Relaxed point defects in InP (P63mc)

Each is one defect in a periodic cell, named by the atoms that it adds and removes. Nearby atoms may have rearranged, and its site needn't be the most stable one. Unless it was free, the lattice is the bulk crystal's, which may come from another functional.

Si in place of one P atom (In24P23Si, charge +3), loosely relaxed in r2SCAN:
48
Lattice="8.3403 0 -6.8422 -4.1702 7.2229 -6.8422 4.1702 7.2229 6.8422" pbc="T T T"
In 4.197 4.79 -10.22
In 1.74 8.206 -10.151
In 5.999 8.387 -9.961
P 4.137 4.782 -7.684
P 2.144 8.396 -7.694
P 6.24 8.395 -7.488
In 2.054 5.969 -6.872
In 6.209 5.937 -6.826
In 4.162 9.625 -6.754
In 8.346 9.62 -6.761
In 6.272 13.254 -6.813
P -0.212 9.718 -4.428
P 4.164 2.445 -4.332
P 2.027 6.005 -4.325
P 6.166 6.03 -4.278
P -2.168 6.112 -4.286
P 6.258 13.155 -4.27
P 4.001 9.645 -4.223
P 8.29 9.584 -4.211
In -0.081 4.833 -3.527
In 4.105 4.832 -3.405
In 1.923 8.354 -3.4
In 6.123 8.455 -3.402
In 4.111 12.042 -3.379
In 0.117 12.03 -3.332
In 10.437 8.63 -3.229
In 8.181 5.177 -3.12
P 2.166 1.125 -0.99
P -0.088 4.838 -0.982
P 4.114 4.812 -0.877
P 2.024 8.421 -0.856
P 6.242 8.4 -0.855
P -0.026 12.003 -0.81
P 4.123 12.028 -0.837
P 8.305 4.84 -0.693
P 10.564 8.477 -0.689
In 4.2 2.382 -0.153
In 0.281 2.514 -0.081
In 1.979 5.995 -0.135
In 4.142 9.604 -0.071
In 6.146 6.02 0.017
In 8.341 9.599 -0.042
In 2.044 13.242 0
Si 1.69 3.212 2.128
P 1.999 5.512 2.438
P 6.242 6.044 2.547
P 4.133 9.61 2.494
In 6.238 8.446 3.338

Si in place of one P atom (In48P47Si, charge -1), relaxed in r2SCAN:
96
Lattice="0 0 13.6843 12.5105 7.2229 0 0 14.4458 0" pbc="T T T"
In 2.065 6.008 0.014
In 6.249 6.013 0.01
In 10.42 6.035 0.012
In 4.167 9.627 0.004
In 8.35 9.616 0.014
In 12.506 9.625 0.025
In 6.256 13.235 0.011
In 10.441 13.232 0.011
In 2.084 13.256 0.014
In 4.151 16.838 0.013
In 8.335 16.849 0.01
In 12.507 16.853 0.01
Si 0.015 2.415 2.563
P 2.089 6.048 2.578
P 6.257 6.017 2.572
P 10.408 6.018 2.572
P 0.011 9.647 2.573
P 4.181 9.633 2.562
P 8.33 9.617 2.577
P 2.122 13.231 2.577
P 6.277 13.243 2.573
P 10.438 13.28 2.572
P 4.2 16.837 2.575
P 8.351 16.861 2.569
In 2.073 1.215 3.411
In 0.005 4.797 3.412
In 4.163 4.807 3.403
In 2.097 8.443 3.414
In 6.253 8.426 3.417
In 10.458 8.446 3.412
In 4.193 12.032 3.415
In 8.369 12.033 3.403
In 0.006 12.064 3.404
In 6.277 15.651 3.419
In 10.433 15.67 3.42
In 8.341 19.259 3.421
P 4.163 4.812 5.974
P 2.08 8.425 5.982
P 6.249 8.421 5.984
P 10.407 8.416 5.991
P 4.169 12.034 5.983
P 8.338 12.032 5.974
P 12.508 12.053 5.991
P 2.098 15.634 5.99
P 6.254 15.643 5.985
P 10.42 15.652 5.986
P 8.332 19.253 5.987
P 12.508 19.259 5.975
In 2.081 6.016 6.844
In 6.247 6.011 6.841
In 10.421 6.015 6.837
In 4.166 9.626 6.838
In 8.337 9.625 6.841
In 12.508 9.625 6.814
In 2.083 13.237 6.844
In 6.257 13.235 6.841
In 10.423 13.239 6.838
In 4.167 16.848 6.839
In 8.335 16.848 6.849
In 12.507 16.854 6.841
P 0.004 2.41 9.388
P 4.182 2.415 9.402
P 2.099 6.025 9.407
P 6.259 6.02 9.409
P 0.004 9.635 9.408
P 4.173 9.632 9.404
P 8.335 9.639 9.405
P 2.089 13.231 9.406
P 6.261 13.244 9.408
P 10.418 13.25 9.4
P 8.344 16.855 9.415
P 10.429 20.455 9.4
In 0.001 4.822 10.245
In 10.425 8.424 10.244
In 2.092 15.648 10.245
In 4.174 4.815 10.279
In 8.344 4.818 10.275
In 2.087 8.429 10.271
In 6.258 8.428 10.271
In 0.001 12.04 10.279
In 4.176 12.038 10.272
In 8.344 12.041 10.279
In 10.431 15.65 10.274
In 6.256 15.651 10.274
P 2.079 1.2 12.793
P 4.16 4.809 12.842
P 8.338 4.813 12.837
P 2.08 8.421 12.834
P 6.252 8.423 12.834
P 10.421 8.426 12.792
P 4.164 12.037 12.834
P 8.342 12.031 12.842
P 12.508 12.031 12.795
P 6.248 15.644 12.837
P 10.421 15.646 12.837
P 12.507 19.264 12.842

Si in place of one P atom (In48P47Si, charge +1), relaxed in r2SCAN:
96
Lattice="0 0 13.6843 12.5105 7.2229 0 0 14.4458 0" pbc="T T T"
Si 12.496 9.627 2.539
P 2.102 6.048 2.555
P 6.26 6.021 2.556
P 10.399 6.007 2.558
P 0.005 9.637 2.559
P 8.33 9.611 2.555
P 4.167 9.651 2.556
P 6.266 13.241 2.558
P 10.447 13.225 2.558
P 2.082 13.265 2.556
P 8.348 16.835 2.555
P 4.193 16.852 2.558
In 0.058 4.819 3.447
In 4.177 4.82 3.411
In 2.097 8.445 3.423
In 6.253 8.431 3.418
In 10.452 8.426 3.43
In 8.359 12.02 3.411
In 4.18 12.055 3.424
In 6.273 15.646 3.426
In 10.445 15.645 3.423
In 8.339 19.246 3.42
In 12.505 19.278 3.411
In 2.114 1.235 3.455
P 0.003 4.834 5.999
P 4.168 4.815 5.972
P 2.082 8.43 5.979
P 6.244 8.425 5.977
P 10.405 8.414 5.997
P 4.168 12.038 5.981
P 8.336 12.036 5.971
P 2.1 15.644 6.002
P 6.252 15.646 5.981
P 10.422 15.649 5.98
P 8.332 19.254 5.978
P 12.501 19.259 5.972
In 2.09 6.021 6.848
In 6.248 6.016 6.84
In 10.412 6.011 6.845
In 4.164 9.627 6.846
In 8.326 9.627 6.841
In 12.494 9.627 6.832
In 2.071 13.228 6.845
In 6.252 13.238 6.844
In 10.41 13.241 6.846
In 8.332 16.852 6.846
In 12.505 16.853 6.843
In 4.173 2.415 6.851
P 0.001 2.409 9.39
P 4.184 2.418 9.405
P 2.102 6.029 9.402
P 6.26 6.022 9.401
P 0.003 9.634 9.404
P 4.175 9.635 9.406
P 8.338 9.637 9.395
P 2.087 13.235 9.398
P 6.26 13.244 9.405
P 10.421 13.247 9.401
P 8.346 16.856 9.405
P 10.429 20.457 9.399
In 0.011 4.827 10.237
In 10.424 8.424 10.24
In 2.097 15.652 10.239
In 4.178 4.821 10.272
In 8.343 4.819 10.263
In 2.09 8.434 10.262
In 6.262 8.429 10.262
In 0.003 12.042 10.268
In 4.176 12.042 10.264
In 8.346 12.038 10.267
In 6.263 15.652 10.262
In 10.432 15.653 10.264
P 2.081 1.204 12.787
P 4.161 4.81 12.832
P 8.333 4.811 12.822
P 2.079 8.427 12.821
P 6.248 8.424 12.822
P 10.419 8.422 12.786
P 4.164 12.039 12.825
P 8.339 12.033 12.828
P 12.508 12.039 12.785
P 6.247 15.646 12.821
P 10.421 15.645 12.825
P 12.501 19.263 12.829
In 4.153 2.396 13.682
In 2.067 6.014 13.679
In 6.246 6.014 13.681
In 10.411 6.03 13.683
In 4.163 9.627 13.68
In 8.343 9.616 13.679
In 12.496 9.627 13.683
In 6.253 13.237 13.681
In 10.432 13.23 13.678
In 2.074 13.254 13.675
In 8.331 16.849 13.679
In 12.504 16.854 13.682

Si in place of one P atom (In48P47Si, atomic moments summing to 0.6 μB), relaxed in r2SCAN:
96
Lattice="0 0 13.6843 12.5105 7.2229 0 0 14.4458 0" pbc="T T T"
In 4.152 2.397 0
In 2.069 6.01 0.003
In 6.249 6.015 0
In 10.419 6.038 0.003
In 8.351 9.617 0.004
In 12.499 9.626 0.008
In 12.506 16.852 -0.001
Si 12.506 9.634 2.548
P 6.259 6.022 2.563
P 10.404 6.009 2.566
P 2.101 6.06 2.565
P 0.008 9.642 2.562
P 4.176 9.65 2.553
P 8.333 9.623 2.57
P 6.269 13.245 2.561
P 10.45 13.246 2.562
P 2.097 13.26 2.567
P 4.202 16.847 2.562
P 8.353 16.846 2.559
In 2.096 1.231 3.442
In 0.037 4.814 3.437
In 4.169 4.815 3.406
In 6.252 8.432 3.416
In 10.448 8.431 3.422
In 2.1 8.452 3.42
In 4.185 12.049 3.419
In 8.361 12.036 3.411
In 0.001 12.056 3.409
In 6.277 15.649 3.424
In 10.442 15.656 3.421
In 8.338 19.251 3.419
P 4.166 4.817 5.971
P 8.335 4.813 5.982
P 2.081 8.429 5.982
P 6.252 8.424 5.98
P 10.403 8.415 5.988
P 4.168 12.037 5.981
P 8.337 12.035 5.975
P 12.509 12.056 6
P 2.097 15.638 6.002
P 6.256 15.647 5.985
P 10.419 15.654 5.982
P 12.507 19.26 5.975
In 4.173 2.412 6.84
In 2.088 6.021 6.845
In 6.25 6.016 6.841
In 4.168 9.626 6.838
In 8.333 9.628 6.847
In 12.5 9.626 6.824
In 2.079 13.23 6.849
In 6.254 13.239 6.842
In 10.415 13.245 6.843
In 8.334 16.856 6.848
In 12.506 16.854 6.842
In 10.42 20.46 6.842
P 0.006 2.413 9.388
P 4.183 2.418 9.399
P 2.101 6.027 9.405
P 6.261 6.024 9.405
P 0.007 9.636 9.406
P 4.176 9.633 9.402
P 8.337 9.643 9.405
P 2.091 13.234 9.407
P 6.262 13.247 9.406
P 10.42 13.252 9.401
P 8.345 16.859 9.412
P 10.432 20.457 9.401
In 0.004 4.827 10.241
In 10.426 8.426 10.236
In 2.096 15.652 10.241
In 4.178 4.819 10.271
In 8.345 4.822 10.269
In 2.09 8.431 10.265
In 6.26 8.43 10.266
In 0.004 12.041 10.274
In 4.179 12.04 10.264
In 8.346 12.045 10.274
In 6.259 15.655 10.267
In 10.432 15.655 10.267
P 2.079 1.202 12.791
P 4.162 4.812 12.833
P 8.339 4.817 12.831
P 2.079 8.422 12.826
P 6.255 8.425 12.828
P 10.42 8.427 12.783
P 4.163 12.036 12.827
P 8.339 12.032 12.837
P 12.508 12.035 12.791
P 6.248 15.647 12.829
P 10.419 15.648 12.83
P 12.504 19.263 12.837
In 4.167 9.625 13.678
In 6.252 13.237 13.683
In 10.436 13.233 13.68
In 2.08 13.254 13.683
In 8.333 16.854 13.683

Zn in place of one In atom (In23P24Zn, charge -1), loosely relaxed in r2SCAN:
48
Lattice="8.3403 0 -6.8422 -4.1702 7.2229 -6.8422 4.1702 7.2229 6.8422" pbc="T T T"
In 4.19 4.83 -10.272
In 6.231 8.46 -10.289
P 4.153 4.8 -7.702
P 2.055 8.422 -7.712
P 6.234 8.402 -7.71
In 6.282 5.966 -6.871
In -2.116 6.066 -6.851
In 8.32 9.617 -6.851
Zn 8.319 2.394 -6.834
In 2.065 6.006 -6.849
In 4.149 9.616 -6.843
P 8.359 2.417 -4.422
P 4.182 2.408 -4.274
P -2.057 6.031 -4.274
P 2.092 6.023 -4.277
P 6.28 6.025 -4.293
P 0.011 9.637 -4.29
P 4.189 9.643 -4.274
P 8.37 9.636 -4.279
P 6.273 13.26 -4.292
In 6.318 1.242 -3.451
In 2.095 1.224 -3.365
In 0.015 4.811 -3.367
In 4.194 4.824 -3.43
In 8.365 4.775 -3.448
In 2.097 8.435 -3.425
In 6.284 8.429 -3.426
In 4.193 12.061 -3.425
P 4.148 4.804 -0.86
P 8.337 4.809 -0.869
P 2.063 8.395 -0.86
P 6.255 8.421 -0.859
P -0.014 12.03 -0.861
P 4.135 12.038 -0.86
P 1.938 1.266 -0.809
P -0.014 4.655 -0.813
P 10.535 8.493 -0.806
In 4.096 2.373 -0.026
In 2.021 5.965 -0.008
In 6.238 6.003 -0.008
In 10.417 6.063 -0.03
In 4.151 9.616 -0.004
In 8.375 9.596 -0.01
P 2.095 6.041 2.568
P 6.272 6.044 2.563
P 4.189 9.641 2.552
In 4.187 4.825 3.41
In 2.121 8.444 3.478

Zn in place of one In atom (In23P24Zn, charge +1), relaxed in r2SCAN:
48
Lattice="8.3403 0 -6.8422 -4.1702 7.2229 -6.8422 4.1702 7.2229 6.8422" pbc="T T T"
In 6.211 8.435 -10.259
P 4.153 4.837 -7.706
P 2.087 8.44 -7.745
P 6.221 8.413 -7.688
In 6.407 13.21 -6.857
In 2.043 6.041 -6.835
In 6.261 6.009 -6.829
In 8.349 9.489 -6.773
In 4.188 9.696 -6.838
In 0.208 9.78 -6.743
In 3.78 2.602 -6.642
Zn 8.35 2.777 -6.58
P 8.366 2.499 -4.291
P -2.073 6.038 -4.278
P 2.099 6.024 -4.285
P 6.279 6.025 -4.271
P -0.002 9.593 -4.26
P 4.196 9.667 -4.276
P 6.305 13.254 -4.294
P 4.127 2.376 -4.162
P 8.438 9.582 -4.202
In 6.337 1.224 -3.486
In 6.291 8.439 -3.463
In 4.197 12.091 -3.454
In 0.011 4.843 -3.39
In 4.195 4.843 -3.439
In 8.374 4.862 -3.37
In 2.128 8.421 -3.441
In 0.004 12.011 -3.411
In 8.375 12.02 -3.444
P 11.398 8.259 -0.961
P 1.179 1.037 -0.942
P 4.143 4.841 -0.878
P 2.085 8.384 -0.888
P 6.202 8.401 -0.899
P -0.001 11.82 -0.863
P 4.112 12.133 -0.899
P -0.019 4.8 -0.832
P 8.374 4.913 -0.819
In 4.11 9.698 -0.099
In 2.039 6.005 0.02
In 6.245 6.02 0.034
In 1.946 13.191 -0.005
P 4.205 9.732 2.432
P 2.117 6.028 2.575
P 6.239 6.016 2.571
In 2.274 8.432 3.417
In 6.115 8.413 3.434

Te in place of one P atom (In24P23Te, charge -1), loosely relaxed in r2SCAN:
48
Lattice="8.3403 0 -6.8422 -4.1702 7.2229 -6.8422 4.1702 7.2229 6.8422" pbc="T T T"
In 4.203 4.831 -10.307
In 0.837 7.713 -9.628
P 4.168 4.837 -7.74
P 6.29 8.433 -7.662
P 2.164 8.464 -7.563
In 2.108 6.045 -6.783
In 6.233 6.013 -6.834
In 0.034 9.611 -6.798
In 4.234 9.674 -6.787
P 4.158 2.455 -4.349
P -2.039 6.015 -4.329
P 6.254 6.053 -4.274
P 8.352 9.637 -4.297
P 6.332 13.228 -4.347
Te 8.075 2.259 -4.193
P 2.105 6.02 -4.234
P -0.008 9.65 -4.25
P 4.187 9.627 -4.24
In 4.24 12.046 -3.465
In 0.015 4.812 -3.435
In 4.19 4.796 -3.42
In 8.367 4.924 -3.391
In -1.997 8.37 -3.364
In 2.089 8.433 -3.432
In 6.273 8.45 -3.415
P 2.126 1.222 -0.923
P -0.022 4.835 -0.874
P 4.177 4.789 -0.862
P 2.104 8.419 -0.866
P 6.253 8.412 -0.866
P 10.4 8.425 -0.928
P 0.036 12.043 -0.889
P 4.226 12.039 -0.877
P 8.384 4.84 -0.845
In 0.01 2.389 -0.161
In 2.135 13.255 -0.072
In 2.091 6.003 -0.042
In 6.255 6.004 -0.018
In 10.47 6.034 -0.022
In 0.035 9.639 -0.011
In 4.179 9.644 -0.023
In 8.329 9.651 -0.041
P 2.114 6.01 2.523
P 6.271 6.019 2.53
P 4.122 9.645 2.535
In 6.233 8.48 3.324
In 4.205 4.833 3.402
In 2.075 8.415 3.377

Te in place of one P atom (In24P23Te, atomic moments summing to 0.5 μB), relaxed in r2SCAN:
48
Lattice="8.3403 0 -6.8422 -4.1702 7.2229 -6.8422 4.1702 7.2229 6.8422" pbc="T T T"
In 4.223 4.814 -10.27
In 1.454 8.053 -10.016
P 4.147 4.828 -7.719
P 2.077 8.418 -7.596
P 6.257 8.421 -7.649
In 2.062 6.004 -6.8
In 6.22 6.001 -6.83
In -0.021 9.611 -6.814
In 4.165 9.636 -6.811
In 8.345 9.628 -6.831
P 4.103 2.488 -4.344
P -2.041 6.005 -4.299
P 2.102 6.033 -4.252
P 6.248 6.063 -4.275
P 4.18 9.638 -4.256
P 8.355 9.633 -4.28
P 0.022 9.659 -4.261
P 6.297 13.13 -4.34
Te 8.167 2.295 -4.23
In 0.032 4.804 -3.44
In 4.187 4.842 -3.397
In 8.357 4.988 -3.369
In 2.106 8.437 -3.422
In 6.261 8.462 -3.414
In 4.198 12.038 -3.413
In 0.04 12.058 -3.416
In -1.918 8.345 -3.333
P 2.1 1.188 -0.901
P -0.026 4.838 -0.878
P 2.073 8.414 -0.858
P 6.23 8.409 -0.861
P 10.372 8.401 -0.908
P 0.005 12.029 -0.869
P 4.171 12.027 -0.851
P 4.165 4.79 -0.846
P 8.336 4.815 -0.843
In -0.022 2.388 -0.233
In 2.08 6.003 -0.025
In 6.241 6.008 0.005
In 10.429 6.003 -0.032
In 4.154 9.62 -0.004
In 8.304 9.638 -0.048
In 2.087 13.234 -0.024
P 2.127 6.015 2.538
P 6.286 6.024 2.556
P 4.156 9.627 2.556
In 2.084 8.419 3.381
In 6.262 8.439 3.375

Te in place of one P atom (In24P23Te, charge +1), relaxed in HSE06:
48
Lattice="8.3403 0 -6.8422 -4.1702 7.2229 -6.8422 4.1702 7.2229 6.8422" pbc="T T T"
In 4.186 4.819 -10.236
In 1.863 8.302 -10.17
P 4.141 4.8 -7.685
P 2.038 8.395 -7.654
P 6.244 8.392 -7.654
In 4.139 9.608 -6.87
In 2.047 5.977 -6.826
In 6.221 5.978 -6.819
In -0.041 9.616 -6.821
In 8.325 9.613 -6.822
In 6.237 13.222 -6.819
P 4.14 2.426 -4.298
Te 8.342 2.409 -4.287
P -2.07 5.981 -4.296
P 2.105 6.022 -4.273
P 6.225 6.054 -4.265
P 0.052 9.645 -4.267
P 4.178 9.635 -4.307
P 8.337 9.647 -4.27
P 6.251 13.201 -4.267
In 0.031 4.812 -3.453
In 4.173 4.813 -3.392
In 2.132 8.427 -3.421
In 6.249 8.461 -3.42
In 0.007 12.047 -3.393
In 4.16 12.014 -3.419
In 8.351 5.081 -3.324
In -1.849 8.294 -3.324
P 2.09 1.165 -0.892
P -0.031 4.831 -0.892
P 2.056 8.409 -0.86
P 6.22 8.406 -0.86
P 10.356 8.382 -0.895
P 4.139 12.011 -0.858
P 4.139 4.789 -0.841
P 8.31 4.818 -0.813
P -0.035 12.016 -0.843
In -0.037 2.379 -0.3
In 2.057 6.001 -0.015
In 6.207 6.008 0.017
In 4.137 9.605 -0.002
In 8.298 9.611 -0.018
In 2.055 13.21 -0.016
P 2.122 6.05 2.547
P 6.254 6.008 2.57
P 4.178 9.632 2.56
In 6.255 8.415 3.388
In 2.087 8.451 3.387

Te in place of one P atom (In24P23Te, atomic moments summing to 0.5 μB), relaxed in HSE06:
48
Lattice="8.3403 0 -6.8422 -4.1702 7.2229 -6.8422 4.1702 7.2229 6.8422" pbc="T T T"
In 4.224 4.815 -10.262
In 1.45 8.051 -10.011
P 4.151 4.831 -7.71
P 6.261 8.421 -7.658
P 2.084 8.421 -7.599
In 2.062 6.008 -6.802
In 6.228 6.003 -6.829
In -0.02 9.605 -6.815
In 4.172 9.641 -6.818
In 8.346 9.626 -6.829
P 4.113 2.486 -4.349
P -2.046 6.01 -4.3
P 2.102 6.034 -4.253
P 6.248 6.054 -4.272
P 4.181 9.65 -4.26
P 8.354 9.634 -4.276
P 0.018 9.652 -4.262
P 6.306 13.14 -4.341
Te 8.152 2.286 -4.223
In 0.03 4.806 -3.445
In 4.183 4.837 -3.395
In 8.356 4.968 -3.376
In 2.111 8.441 -3.427
In 6.255 8.461 -3.419
In 0.033 12.052 -3.417
In 4.203 12.051 -3.414
In -1.938 8.354 -3.344
P 2.095 1.19 -0.902
P -0.025 4.832 -0.881
P 2.074 8.412 -0.861
P 6.228 8.406 -0.866
P 10.378 8.408 -0.905
P 0.007 12.027 -0.868
P 4.171 12.026 -0.852
P 4.165 4.788 -0.841
P 8.337 4.82 -0.849
In -0.02 2.389 -0.211
In 8.303 9.637 -0.052
In 2.077 6 -0.024
In 6.24 6.007 0.009
In 10.432 6.006 -0.034
In 4.153 9.619 -0.003
In 2.088 13.238 -0.026
P 2.12 6.016 2.54
P 6.28 6.022 2.561
P 4.162 9.626 2.561
In 2.087 8.422 3.382
In 6.271 8.439 3.375

Te in place of one P atom (In24P23Te, charge -1), loosely relaxed in HSE06:
48
Lattice="8.3403 0 -6.8422 -4.1702 7.2229 -6.8422 4.1702 7.2229 6.8422" pbc="T T T"
In 4.203 4.834 -10.298
In 0.878 7.731 -9.656
P 4.163 4.844 -7.731
P 6.289 8.429 -7.675
P 2.171 8.467 -7.573
In -2.039 6.039 -6.911
In 6.295 13.251 -6.857
In 6.238 6.01 -6.832
In 2.094 6.05 -6.79
In 0.03 9.593 -6.8
In 4.234 9.678 -6.8
P 4.17 2.459 -4.358
P -2.045 6.025 -4.324
P 6.256 6.042 -4.268
P 8.355 9.637 -4.288
P 6.342 13.226 -4.348
Te 8.027 2.229 -4.171
P 2.105 6.022 -4.239
P 0.004 9.647 -4.248
P 4.192 9.639 -4.248
In 4.244 12.058 -3.462
In 0.015 4.813 -3.447
In 4.185 4.791 -3.419
In 8.37 4.908 -3.406
In -2.004 8.386 -3.378
In 2.105 8.435 -3.439
In 6.268 8.45 -3.418
P 2.113 1.224 -0.933
P -0.02 4.832 -0.882
P 4.178 4.774 -0.858
P 8.374 4.845 -0.864
P 2.096 8.416 -0.868
P 6.252 8.408 -0.866
P 10.411 8.427 -0.903
P 0.034 12.044 -0.887
P 4.215 12.034 -0.877
In 0.014 2.397 -0.135
In 2.093 5.998 -0.041
In 6.251 6 -0.01
In 0.03 9.64 -0.005
In 4.176 9.639 -0.018
In 8.328 9.653 -0.042
P 2.113 6.023 2.526
P 6.27 6.02 2.54
P 4.129 9.637 2.543
In 6.253 8.477 3.321
In 4.199 4.832 3.403
In 2.078 8.422 3.392

Cd in place of one In atom (CdIn23P24, charge -1), relaxed in r2SCAN:
48
Lattice="8.3403 0 -6.8422 -4.1702 7.2229 -6.8422 4.1702 7.2229 6.8422" pbc="T T T"
In 4.191 4.833 -10.269
In 6.251 8.447 -10.257
P 4.162 4.801 -7.702
P 2.073 8.413 -7.692
P 6.239 8.418 -7.69
In 2.074 6.002 -6.851
In 6.264 6 -6.855
In -0.033 9.594 -6.856
Cd 8.32 2.394 -6.839
In 4.153 9.618 -6.846
In 8.324 9.624 -6.85
P 4.193 2.412 -4.293
P 8.359 2.417 -4.274
P -2.069 6.037 -4.294
P 2.103 6.029 -4.286
P 6.28 6.025 -4.281
P 0.01 9.636 -4.281
P 4.188 9.643 -4.28
P 8.359 9.644 -4.286
P 6.271 13.262 -4.282
In 2.117 1.215 -3.404
In 6.298 1.233 -3.416
In 0.011 4.838 -3.405
In 4.193 4.819 -3.43
In 8.364 4.797 -3.414
In 2.1 8.439 -3.427
In 6.277 8.432 -3.427
In 4.191 12.054 -3.426
P 2.071 1.195 -0.866
P -0.015 4.806 -0.867
P 4.147 4.797 -0.863
P 2.072 8.423 -0.862
P 6.227 8.413 -0.862
P 10.406 8.413 -0.866
P -0.019 12.034 -0.861
P 4.158 12.019 -0.861
P 8.317 4.802 -0.847
In 2.043 6.001 -0.019
In 6.227 6.002 -0.007
In 10.397 6.03 -0.013
In 4.151 9.617 0.01
In 8.336 9.594 -0.023
In 2.076 13.253 -0.024
P 2.092 6.028 2.552
P 6.268 6.03 2.557
P 4.187 9.643 2.568
In 4.181 4.825 3.413
In 2.1 8.428 3.439

Cd in place of one In atom (CdIn23P24, charge +1), loosely relaxed in r2SCAN:
48
Lattice="8.3403 0 -6.8422 -4.1702 7.2229 -6.8422 4.1702 7.2229 6.8422" pbc="T T T"
In 2.139 8.431 -10.229
In 6.265 8.409 -10.16
P 4.155 4.854 -7.711
P 1.903 8.515 -7.684
P 6.156 8.439 -7.612
In 2.063 6.105 -6.858
In 6.238 6.035 -6.799
In 4.084 9.734 -6.84
In 6.488 13.217 -6.822
In 3.716 2.617 -6.679
In 8.327 9.467 -6.732
Cd 8.261 2.902 -6.473
P -2.078 6.044 -4.299
P 2.12 6.044 -4.309
P -0.048 9.583 -4.295
P 4.195 9.662 -4.28
P 6.323 13.265 -4.274
P 4.166 2.387 -4.225
P 6.284 6.006 -4.249
P 8.469 9.564 -4.157
P 8.379 2.479 -4.053
In 0.024 4.875 -3.455
In 2.099 8.443 -3.473
In 6.291 8.428 -3.467
In 4.207 12.081 -3.476
In 4.18 4.838 -3.424
In -0.011 11.981 -3.417
In 8.393 12.015 -3.442
In 8.392 4.9 -3.318
P 1.433 0.96 -1.017
P 11.634 8.183 -1.024
P 4.117 4.771 -0.874
P -0.006 5.001 -0.916
P 2.068 8.433 -0.91
P 6.173 8.362 -0.905
P 0.028 11.785 -0.859
P 4.18 12.111 -0.92
P 8.411 4.968 -0.779
In 4.113 9.696 -0.127
In 3.853 2.388 0.008
In 6.215 5.962 0.027
In 2.098 6.068 -0.016
In 2.017 13.099 -0.022
P 4.255 9.744 2.409
P 2.125 6.028 2.555
P 6.232 5.974 2.554
In 6.192 8.391 3.326
In 2.351 8.424 3.392

Mg in place of one In atom (In23MgP24, charge +1), loosely relaxed in r2SCAN:
48
Lattice="8.3403 0 -6.8422 -4.1702 7.2229 -6.8422 4.1702 7.2229 6.8422" pbc="T T T"
In 2.151 8.432 -10.286
In 6.223 8.408 -10.208
P 4.162 4.831 -7.71
P 2.06 8.447 -7.717
P 6.208 8.426 -7.651
In 2.058 6.045 -6.842
In 6.245 6.03 -6.816
In 8.353 9.475 -6.762
In 4.171 9.717 -6.844
In 6.415 13.207 -6.846
In 3.779 2.592 -6.654
In 0.15 9.755 -6.732
Mg 8.376 2.827 -6.554
P -2.085 6.041 -4.304
P 2.115 6.027 -4.299
P 6.28 6.008 -4.26
P 4.196 9.665 -4.281
P 6.312 13.252 -4.284
P 4.131 2.365 -4.174
P -0.015 9.583 -4.245
P 8.441 9.57 -4.193
P 8.368 2.482 -4.14
In 6.286 8.43 -3.47
In 4.2 12.087 -3.464
In 4.192 4.826 -3.438
In 0.011 4.87 -3.441
In 2.129 8.424 -3.447
In -0.005 12.004 -3.404
In 8.384 12.011 -3.447
In 8.38 4.874 -3.332
P 1.208 0.988 -0.99
P 11.413 8.212 -1.003
P 4.134 4.824 -0.878
P -0.022 4.947 -0.908
P 2.103 8.417 -0.895
P 6.196 8.398 -0.904
P -0.008 11.803 -0.859
P 4.128 12.142 -0.909
P 8.372 4.938 -0.794
In 4.124 9.718 -0.106
In 2.057 6.046 -0.004
In 6.227 6.017 0.034
In 1.95 13.167 -0.028
P 4.206 9.738 2.424
P 2.114 6.011 2.553
P 6.231 5.997 2.565
In 2.28 8.413 3.393
In 6.118 8.401 3.397

Mg in place of one In atom (In47MgP48, charge -1), relaxed in r2SCAN:
96
Lattice="0 0 13.6843 12.5105 7.2229 0 0 14.4458 0" pbc="T T T"
P 0.008 2.414 2.524
P 2.081 6.025 2.556
P 6.258 6.021 2.556
P 10.428 6.031 2.553
P 0.006 9.641 2.557
P 4.178 9.636 2.561
P 8.351 9.629 2.552
P 6.266 13.247 2.557
P 10.439 13.246 2.554
P 2.097 13.254 2.554
P 4.173 16.85 2.556
P 8.349 16.86 2.561
In 2.059 1.226 3.413
In 0.006 4.784 3.414
In 4.167 4.815 3.402
In 8.35 4.826 3.411
In 2.089 8.428 3.41
In 6.268 8.432 3.41
In 10.465 8.451 3.409
In 4.173 12.047 3.41
In 8.354 12.037 3.403
In 0.005 12.054 3.403
In 10.434 15.649 3.41
In 6.258 15.656 3.411
P 2.086 1.204 5.981
P -0.001 4.816 5.982
P 4.165 4.813 5.971
P 8.34 4.816 5.979
P 2.083 8.427 5.977
P 6.255 8.426 5.978
P 10.427 8.429 5.979
P -0.001 12.04 5.972
P 4.167 12.039 5.977
P 8.341 12.037 5.972
P 6.253 15.648 5.978
P 10.424 15.649 5.977
In 4.168 2.406 6.841
In 2.082 6.018 6.842
In 6.251 6.016 6.835
In 10.427 6.024 6.838
In 4.169 9.63 6.836
In 8.344 9.629 6.839
In 2.083 13.245 6.84
In 6.257 13.238 6.837
In 10.427 13.24 6.839
In 8.34 16.852 6.837
In 12.509 16.856 6.837
In 0.002 2.408 6.852
P 0.006 2.413 9.408
P 4.174 2.41 9.403
P 2.089 6.023 9.403
P 6.259 6.023 9.401
P 10.432 6.03 9.399
P 0.007 9.639 9.402
P 4.178 9.637 9.401
P 8.35 9.636 9.399
P 2.091 13.248 9.401
P 6.265 13.246 9.402
P 10.432 13.246 9.4
P 8.349 16.861 9.402
In 0.003 4.824 10.295
In 4.172 4.818 10.27
In 8.348 4.825 10.264
In 2.091 8.431 10.264
In 6.265 8.433 10.263
In 10.43 8.432 10.298
In 0.003 12.048 10.27
In 4.174 12.045 10.264
In 8.349 12.04 10.271
In 2.093 15.652 10.296
In 6.261 15.656 10.264
In 10.432 15.652 10.265
P 2.049 1.215 12.832
P 4.153 4.806 12.833
P 2.075 8.427 12.825
P 6.239 8.424 12.826
P 10.444 8.44 12.835
P 4.157 12.027 12.827
P 8.334 12.031 12.834
P 12.502 12.002 12.832
P 6.247 15.643 12.826
P 10.406 15.646 12.827
P 8.33 19.253 12.828
P 12.5 19.26 12.833
In 2.04 6.004 13.665
In 6.24 6.01 13.673
In 10.409 6.05 13.662
In 4.158 9.624 13.68
In 8.355 9.601 13.661
Mg 12.5 9.626 13.679
In 6.247 13.232 13.674
In 10.45 13.224 13.664
In 2.081 13.272 13.663
In 4.135 16.823 13.666
In 8.327 16.848 13.68
In 12.497 16.851 13.674
